Relaxed crystal structures

YSc2ZrN4 (R3m), relaxed in r2SCAN:
{"group": "R3m", "cell": {"a": 3.259, "c": 32.074}, "sites": [["Y", "3a", 0, 0, 0], ["Sc", "3a", 0, 0, 0.2489], ["Sc", "3a", 0, 0, 0.5029], ["Zr", "3a", 0, 0, 0.754], ["N", "3a", 0, 0, 0.1276], ["N", "3a", 0, 0, 0.3809], ["N", "3a", 0, 0, 0.6221], ["N", "3a", 0, 0, 0.8749]]}

ScHf2ZrN4 (P4/mmm), relaxed in r2SCAN:
{"group": "P4/mmm", "cell": {"a": 4.53, "c": 4.53}, "sites": [["Sc", "1a", 0, 0, 0], ["Zr", "1c", 0.5, 0.5, 0], ["Hf", "2e", 0, 0.5, 0.5], ["N", "1b", 0, 0, 0.5], ["N", "1d", 0.5, 0.5, 0.5], ["N", "2f", 0, 0.5, 0]]}

Zr3TiN4 (Pm-3m), relaxed in PBEsol:
{"group": "Pm-3m", "cell": {"a": 4.484}, "sites": [["Ti", "1a", 0, 0, 0], ["Zr", "3c", 0, 0.5, 0.5], ["N", "1b", 0.5, 0.5, 0.5], ["N", "3d", 0.5, 0, 0]]}

Sc2HfZrN4 (P4/mmm), relaxed in r2SCAN:
{"group": "P4/mmm", "cell": {"a": 4.526, "c": 4.513}, "sites": [["Hf", "1a", 0, 0, 0], ["Zr", "1c", 0.5, 0.5, 0], ["Sc", "2e", 0, 0.5, 0.5], ["N", "1b", 0, 0, 0.5], ["N", "1d", 0.5, 0.5, 0.5], ["N", "2f", 0, 0.5, 0]]}

Sc2HfZrN4 (P4/mmm), relaxed in PBEsol:
{"group": "P4/mmm", "cell": {"a": 4.496, "c": 4.484}, "sites": [["Hf", "1a", 0, 0, 0], ["Zr", "1c", 0.5, 0.5, 0], ["Sc", "2e", 0, 0.5, 0.5], ["N", "1b", 0, 0, 0.5], ["N", "1d", 0.5, 0.5, 0.5], ["N", "2f", 0, 0.5, 0]]}
